Relaxed structures: Im-3m Na(110) on P-6m2 NbN(10-10)

4 cells of Na(110) on 6 of NbN(10-10), with [1-10] along [1-210]; the film is strained by +3.0% and −0.3% in the plane and −1.4% along its normal. The learned potential PET-MAD placed the film on the substrate, for up to three pairs of terminations. DFT then relaxed up to 6 Å on each side of the interface, with the rest of the substrate held and the rest of the film rigid, and the same atoms of each slab alone.

The interface (N30Na16Nb30), relaxed in r2SCAN+rVV10:
76
Lattice="0 5.8961 0 -8.6183 0 0 0 0 35.84" pbc="T T F"
Nb -5.746 2.946 6.982
Nb -2.873 2.946 6.982
Nb 0 2.946 6.982
Nb -5.746 5.895 6.982
Nb -2.873 5.895 6.982
Nb 0 5.895 6.982
N -7.184 1.471 7.824
N -4.311 1.471 7.824
N -1.439 1.471 7.824
N -7.184 4.419 7.824
N -4.311 4.419 7.824
N -1.439 4.419 7.824
Nb -5.747 1.473 9.508
Nb -2.874 1.473 9.508
Nb -0.001 1.473 9.508
Nb -5.747 4.421 9.508
Nb -2.874 4.421 9.508
Nb -0.001 4.421 9.508
N -7.185 2.947 10.369
N -4.312 2.947 10.369
N -1.439 2.947 10.369
N -7.185 5.895 10.369
N -4.312 5.895 10.369
N -1.439 5.895 10.369
Nb -5.745 0 12.073
Nb -2.873 0 12.073
Nb 0 0 12.073
Nb -5.745 2.948 12.073
Nb -2.873 2.948 12.073
Nb 0 2.948 12.073
N -7.182 1.474 12.924
N -4.309 1.474 12.924
N -1.436 1.474 12.924
N -7.182 4.422 12.924
N -4.309 4.422 12.924
N -1.436 4.422 12.924
Nb -5.745 1.474 14.629
Nb -2.873 1.474 14.627
Nb 0 1.474 14.627
Nb -5.746 4.422 14.629
Nb -2.873 4.422 14.627
Nb 0 4.422 14.627
N -7.181 -0.001 15.48
N -4.31 0.001 15.481
N -1.436 0 15.477
N -7.181 2.949 15.48
N -4.31 2.947 15.48
N -1.437 2.948 15.477
Nb -5.746 0.001 17.194
Nb -0.001 0.006 17.185
Nb -5.745 2.949 17.194
Nb -0.001 2.944 17.186
Nb -2.872 2.954 17.185
Nb -2.872 5.892 17.186
N -7.182 1.475 17.861
N -4.3 1.475 17.894
N -1.442 1.475 17.872
N -7.191 4.423 17.895
N -4.309 4.423 17.861
N -1.431 4.423 17.872
Na -2.61 1.486 20.041
Na -0.268 4.434 20.041
Na -6.789 1.491 20.185
Na -4.704 4.439 20.185
Na -4.66 1.53 23.133
Na -0.389 1.531 23.087
Na -6.844 4.478 23.132
Na -2.497 4.478 23.087
Na -6.829 1.558 26.124
Na -2.52 1.558 26.124
Na -4.675 4.506 26.124
Na -0.366 4.506 26.124
Na -4.675 1.562 29.038
Na -0.365 1.562 29.038
Na -6.829 4.51 29.038
Na -2.52 4.51 29.038

The strained slab of Im-3m Na(110) alone (Na16), relaxed in r2SCAN+rVV10:
16
Lattice="0 5.8961 0 -8.6183 0 0 0 0 22.4" pbc="T T F"
Na -0.371 4.562 6.847
Na -6.835 1.619 6.854
Na -2.52 1.602 6.87
Na -4.651 4.555 6.861
Na -4.672 1.579 9.727
Na -0.37 1.585 9.733
Na -6.842 4.533 9.72
Na -2.503 4.521 9.73
Na -6.831 1.575 12.639
Na -2.522 1.575 12.639
Na -4.676 4.523 12.639
Na -0.367 4.523 12.639
Na -4.676 1.579 15.553
Na -0.367 1.579 15.553
Na -6.831 4.527 15.553
Na -2.522 4.527 15.553
